Relaxed structures from a DFT study of the etch step (*Si)2(*SiH)SiH + H2(g) → (*Si)(*SiH)SiH2 + *SiH (H2 breaking the Si-Si back bond) on Si(100)-(2×1), with one H on each dimer atom

They can include metastable forms and reference structures, such as a clean host or a free molecule. Learned potentials proposed many of the starting structures, and made any amorphous part.

A slab (H26Si56), relaxed in r2SCAN+rVV10 with the first 32 atoms held:
82
Lattice="10.8715 0 0 0 10.8715 0 0 0 27.5" pbc="T T F"
H 0.806 0.806 6.005
H 6.239 0.804 6
H 1.912 1.912 6.005
H 7.35 1.914 6
H 3.524 3.524 6.005
H 8.957 3.522 6
H 4.63 4.63 6.005
H 10.068 4.632 6
H 0.804 6.239 6
H 6.242 6.242 6.005
H 7.348 7.348 6.005
H 1.914 7.35 6
H 3.522 8.957 6
H 8.959 8.959 6.005
H 4.632 10.068 6
H 10.066 10.066 6.005
Si 0 0 6.928
Si 5.436 0 6.928
Si 2.718 2.718 6.928
Si 8.154 2.718 6.928
Si 0 5.436 6.928
Si 5.436 5.436 6.928
Si 2.718 8.154 6.928
Si 8.154 8.154 6.928
Si 4.077 1.359 8.287
Si 9.513 1.359 8.287
Si 1.359 4.077 8.287
Si 6.795 4.077 8.287
Si 4.077 6.795 8.287
Si 9.513 6.795 8.287
Si 1.359 9.513 8.287
Si 6.795 9.513 8.287
Si 8.13 0.023 9.643
Si 5.459 2.695 9.643
Si 10.848 2.741 9.643
Si 8.177 5.412 9.643
Si 2.695 5.459 9.643
Si 0.023 8.13 9.643
Si 5.412 8.177 9.643
Si 2.741 10.848 9.643
Si 1.359 1.359 10.917
Si 4.077 4.077 10.917
Si 6.795 6.795 10.917
Si 9.513 9.512 10.917
Si 6.795 1.359 11.084
Si 9.513 4.077 11.084
Si 1.359 6.795 11.084
Si 4.077 9.513 11.084
Si 0 0 12.232
Si 2.718 2.718 12.232
Si 5.436 5.436 12.232
Si 8.154 8.154 12.232
Si 5.436 0 12.485
Si 8.154 2.718 12.485
Si 0 5.436 12.485
Si 2.718 8.154 12.485
Si 9.59 1.282 13.725
Si 4 1.436 13.725
Si 1.436 4 13.725
Si 6.718 4.154 13.725
Si 4.154 6.717 13.725
Si 9.435 6.872 13.725
Si 6.872 9.435 13.725
Si 1.282 9.59 13.725
Si 2.21 0.507 14.944
Si 0.507 2.21 14.943
Si 4.928 3.225 14.944
Si 3.225 4.928 14.944
Si 7.646 5.943 14.943
Si 5.943 7.646 14.944
Si 10.364 8.661 14.943
Si 8.661 10.364 14.944
H 2.588 0.129 16.338
H 0.129 2.587 16.338
H 5.307 2.847 16.338
H 2.848 5.306 16.338
H 8.024 5.565 16.337
H 5.565 8.024 16.338
H 10.742 8.284 16.338
H 8.283 10.742 16.338
H 0.28 5.268 21.265
H 10.591 5.753 21.289

A slab (H26Si56), relaxed in r2SCAN+rVV10 with the first 32 atoms held:
82
Lattice="10.8715 0 0 0 10.8715 0 0 0 27.5" pbc="T T F"
H 0.806 0.806 6.005
H 6.239 0.804 6
H 1.912 1.912 6.005
H 7.35 1.914 6
H 3.524 3.524 6.005
H 8.957 3.522 6
H 4.63 4.63 6.005
H 10.068 4.632 6
H 0.804 6.239 6
H 6.242 6.242 6.005
H 7.348 7.348 6.005
H 1.914 7.35 6
H 3.522 8.957 6
H 8.959 8.959 6.005
H 4.632 10.068 6
H 10.066 10.066 6.005
Si 0 0 6.928
Si 5.436 0 6.928
Si 2.718 2.718 6.928
Si 8.154 2.718 6.928
Si 0 5.436 6.928
Si 5.436 5.436 6.928
Si 2.718 8.154 6.928
Si 8.154 8.154 6.928
Si 4.077 1.359 8.287
Si 9.513 1.359 8.287
Si 1.359 4.077 8.287
Si 6.795 4.077 8.287
Si 4.077 6.795 8.287
Si 9.513 6.795 8.287
Si 1.359 9.513 8.287
Si 6.795 9.513 8.287
Si 8.131 0.023 9.643
Si 5.459 2.695 9.643
Si 10.848 2.741 9.643
Si 8.176 5.413 9.643
Si 2.695 5.46 9.643
Si 0.024 8.13 9.643
Si 5.412 8.177 9.643
Si 2.741 10.848 9.643
Si 1.358 1.358 10.917
Si 4.077 4.078 10.917
Si 6.793 6.794 10.917
Si 9.514 9.513 10.917
Si 6.794 1.359 11.083
Si 9.513 4.077 11.083
Si 1.36 6.796 11.085
Si 4.075 9.511 11.085
Si 2.718 2.718 12.23
Si 5.434 5.437 12.235
Si 8.154 8.153 12.229
Si 0.002 10.87 12.235
Si 5.434 -0.001 12.483
Si 8.154 2.718 12.483
Si 0.001 5.437 12.483
Si 2.718 8.153 12.491
Si 9.588 1.283 13.723
Si 3.999 1.435 13.722
Si 1.436 4 13.722
Si 6.719 4.153 13.723
Si 4.153 6.717 13.733
Si 9.436 6.872 13.722
Si 6.871 9.435 13.721
Si 1.282 9.589 13.733
Si 2.209 0.514 14.944
Si 0.505 2.214 14.941
Si 4.931 3.221 14.941
Si 3.227 4.921 14.945
Si 7.65 5.941 14.941
Si 5.95 7.644 14.943
Si 10.357 8.663 14.944
Si 8.657 10.367 14.94
H 2.589 0.152 16.341
H 0.128 2.593 16.335
H 5.308 2.842 16.335
H 2.847 5.282 16.342
H 8.028 5.564 16.335
H 5.588 8.024 16.341
H 10.718 8.284 16.342
H 8.278 10.744 16.334
H 3.007 8.379 16.748
H 2.424 7.922 16.81

A slab (H26Si56), relaxed in r2SCAN+rVV10 with the first 32 atoms held:
82
Lattice="10.8715 0 0 0 10.8715 0 0 0 27.5" pbc="T T F"
H 0.806 0.806 6.005
H 6.239 0.804 6
H 1.912 1.912 6.005
H 7.35 1.914 6
H 3.524 3.524 6.005
H 8.957 3.522 6
H 4.63 4.63 6.005
H 10.068 4.632 6
H 0.804 6.239 6
H 6.242 6.242 6.005
H 7.348 7.348 6.005
H 1.914 7.35 6
H 3.522 8.957 6
H 8.959 8.959 6.005
H 4.632 10.068 6
H 10.066 10.066 6.005
Si 0 0 6.928
Si 5.436 0 6.928
Si 2.718 2.718 6.928
Si 8.154 2.718 6.928
Si 0 5.436 6.928
Si 5.436 5.436 6.928
Si 2.718 8.154 6.928
Si 8.154 8.154 6.928
Si 4.077 1.359 8.287
Si 9.513 1.359 8.287
Si 1.359 4.077 8.287
Si 6.795 4.077 8.287
Si 4.077 6.795 8.287
Si 9.513 6.795 8.287
Si 1.359 9.513 8.287
Si 6.795 9.513 8.287
Si 8.13 0.023 9.643
Si 5.459 2.695 9.643
Si 10.848 2.741 9.643
Si 8.177 5.412 9.643
Si 2.695 5.459 9.643
Si 0.023 8.13 9.643
Si 5.412 8.177 9.643
Si 2.741 10.848 9.643
Si 1.359 1.359 10.916
Si 4.077 4.077 10.917
Si 6.795 6.795 10.916
Si 9.513 9.512 10.917
Si 6.795 1.359 11.084
Si 9.513 4.077 11.084
Si 1.359 6.795 11.084
Si 4.077 9.512 11.084
Si 0 0 12.232
Si 2.718 2.717 12.232
Si 5.436 5.436 12.232
Si 8.153 8.154 12.232
Si 5.436 -0.001 12.485
Si 8.154 2.718 12.485
Si 0 5.435 12.485
Si 2.718 8.153 12.485
Si 9.59 1.282 13.725
Si 4 1.435 13.725
Si 1.436 3.999 13.725
Si 6.718 4.154 13.724
Si 4.154 6.717 13.725
Si 9.435 6.871 13.724
Si 6.871 9.435 13.724
Si 1.282 9.59 13.725
Si 2.21 0.507 14.944
Si 0.508 2.21 14.944
Si 4.929 3.224 14.943
Si 3.226 4.927 14.943
Si 7.646 5.943 14.943
Si 5.943 7.646 14.944
Si 10.363 8.662 14.942
Si 8.66 10.365 14.943
H 2.588 0.129 16.338
H 0.13 2.589 16.338
H 5.307 2.847 16.337
H 2.85 5.303 16.337
H 8.025 5.565 16.337
H 5.565 8.024 16.338
H 10.739 8.285 16.337
H 8.283 10.742 16.337
H 1.183 7.07 18.553
H 1.825 6.727 18.7

A slab (H26Si56), relaxed in r2SCAN+rVV10 with the first 32 atoms held:
82
Lattice="10.8715 0 0 0 10.8715 0 0 0 27.5" pbc="T T F"
H 0.806 0.806 6.005
H 6.239 0.804 6
H 1.912 1.912 6.005
H 7.35 1.914 6
H 3.524 3.524 6.005
H 8.957 3.522 6
H 4.63 4.63 6.005
H 10.068 4.632 6
H 0.804 6.239 6
H 6.242 6.242 6.005
H 7.348 7.348 6.005
H 1.914 7.35 6
H 3.522 8.957 6
H 8.959 8.959 6.005
H 4.632 10.068 6
H 10.066 10.066 6.005
Si 0 0 6.928
Si 5.436 0 6.928
Si 2.718 2.718 6.928
Si 8.154 2.718 6.928
Si 0 5.436 6.928
Si 5.436 5.436 6.928
Si 2.718 8.154 6.928
Si 8.154 8.154 6.928
Si 4.077 1.359 8.287
Si 9.513 1.359 8.287
Si 1.359 4.077 8.287
Si 6.795 4.077 8.287
Si 4.077 6.795 8.287
Si 9.513 6.795 8.287
Si 1.359 9.513 8.287
Si 6.795 9.513 8.287
Si 8.13 0.026 9.641
Si 5.457 2.703 9.644
Si 10.858 2.734 9.635
Si 8.148 5.426 9.629
Si 2.698 5.462 9.644
Si 0.036 8.129 9.641
Si 5.409 8.175 9.654
Si 2.748 10.833 9.658
Si 1.378 1.364 10.923
Si 4.09 4.098 10.926
Si 6.778 6.792 10.942
Si 9.528 9.518 10.9
Si 9.476 4.069 11.018
Si 6.786 1.36 11.078
Si 1.368 6.791 11.093
Si 4.071 9.482 11.125
Si 2.732 2.745 12.235
Si 8.16 8.176 12.211
Si 0.023 10.863 12.226
Si 5.437 5.425 12.292
Si 10.793 5.439 12.394
Si 5.422 0.022 12.491
Si 8.175 2.71 12.456
Si 2.73 8.097 12.567
Si 1.286 3.972 13.604
Si 9.602 1.275 13.703
Si 3.999 1.478 13.747
Si 6.785 4.142 13.726
Si 9.446 6.893 13.692
Si 6.909 9.489 13.693
Si 1.3 9.595 13.741
Si 4.223 6.695 13.863
H 2.102 4.902 14.419
Si 0.483 2.217 14.934
Si 7.691 5.966 14.934
Si 6.038 7.721 14.928
Si 10.372 8.668 14.937
Si 8.681 10.38 14.933
Si 2.206 0.535 14.953
Si 5.116 3.117 15.024
Si 4.026 5.13 15.676
H 5.687 2.513 16.266
H 0.095 2.636 16.313
H 8.087 5.598 16.325
H 5.691 8.113 16.325
H 10.732 8.27 16.33
H 8.291 10.762 16.322
H 2.575 0.169 16.353
H 2.76 5.011 16.444
H 5.027 5.637 16.669

A slab (H26Si56), relaxed in r2SCAN+rVV10 with the first 32 atoms held:
82
Lattice="10.8715 0 0 0 10.8715 0 0 0 27.5" pbc="T T F"
H 0.806 0.806 6.006
H 6.239 0.804 6
H 1.912 1.912 6.006
H 7.35 1.914 6
H 3.524 3.524 6.006
H 8.957 3.522 6
H 4.63 4.63 6.006
H 10.068 4.632 6
H 0.804 6.239 6
H 6.242 6.242 6.006
H 7.348 7.348 6.006
H 1.914 7.35 6
H 3.522 8.957 6
H 8.959 8.959 6.006
H 4.632 10.068 6
H 10.066 10.066 6.006
Si 0 0 6.928
Si 5.436 0 6.928
Si 2.718 2.718 6.928
Si 8.154 2.718 6.928
Si 0 5.436 6.928
Si 5.436 5.436 6.928
Si 2.718 8.154 6.928
Si 8.154 8.154 6.928
Si 4.077 1.359 8.287
Si 9.513 1.359 8.287
Si 1.359 4.077 8.287
Si 6.795 4.077 8.287
Si 4.077 6.795 8.287
Si 9.513 6.795 8.287
Si 1.359 9.513 8.287
Si 6.795 9.513 8.287
Si 2.728 0.007 9.629
Si 8.128 0.024 9.641
Si 5.451 2.697 9.644
Si 2.692 5.456 9.645
Si 0.025 8.117 9.642
Si 5.42 8.168 9.635
Si 10.85 2.744 9.655
Si 8.193 5.406 9.658
Si 1.361 1.376 10.943
Si 4.056 4.064 10.926
Si 6.79 6.776 10.923
Si 9.507 9.498 10.9
Si 4.085 9.549 11.018
Si 6.793 1.368 11.079
Si 9.543 4.082 11.126
Si 1.363 6.785 11.093
Si 5.408 5.421 12.235
Si 8.163 8.131 12.227
Si 10.849 10.866 12.212
Si 2.729 2.716 12.293
Si 2.715 8.233 12.393
Si 8.132 2.732 12.491
Si 5.444 10.85 12.456
Si 0.057 5.423 12.568
Si 4.181 6.867 13.604
Si 9.536 1.244 13.694
Si 4.011 1.368 13.726
Si 6.675 4.154 13.747
Si 9.43 6.853 13.741
Si 6.878 9.423 13.704
Si 1.261 9.579 13.692
Si 1.459 3.93 13.864
H 3.248 6.052 14.417
Si 2.187 0.462 14.934
Si 0.432 2.115 14.929
Si 5.936 7.67 14.935
Si 10.357 8.653 14.937
Si 8.645 10.344 14.933
Si 5.036 3.036 15.024
Si 7.618 5.947 14.954
Si 3.024 4.127 15.677
H 2.556 0.066 16.325
H 0.041 2.461 16.327
H 5.642 2.465 16.266
H 5.517 8.058 16.313
H 10.754 8.294 16.331
H 8.263 10.734 16.322
H 3.145 5.394 16.443
H 7.984 5.579 16.354
H 2.517 3.128 16.672
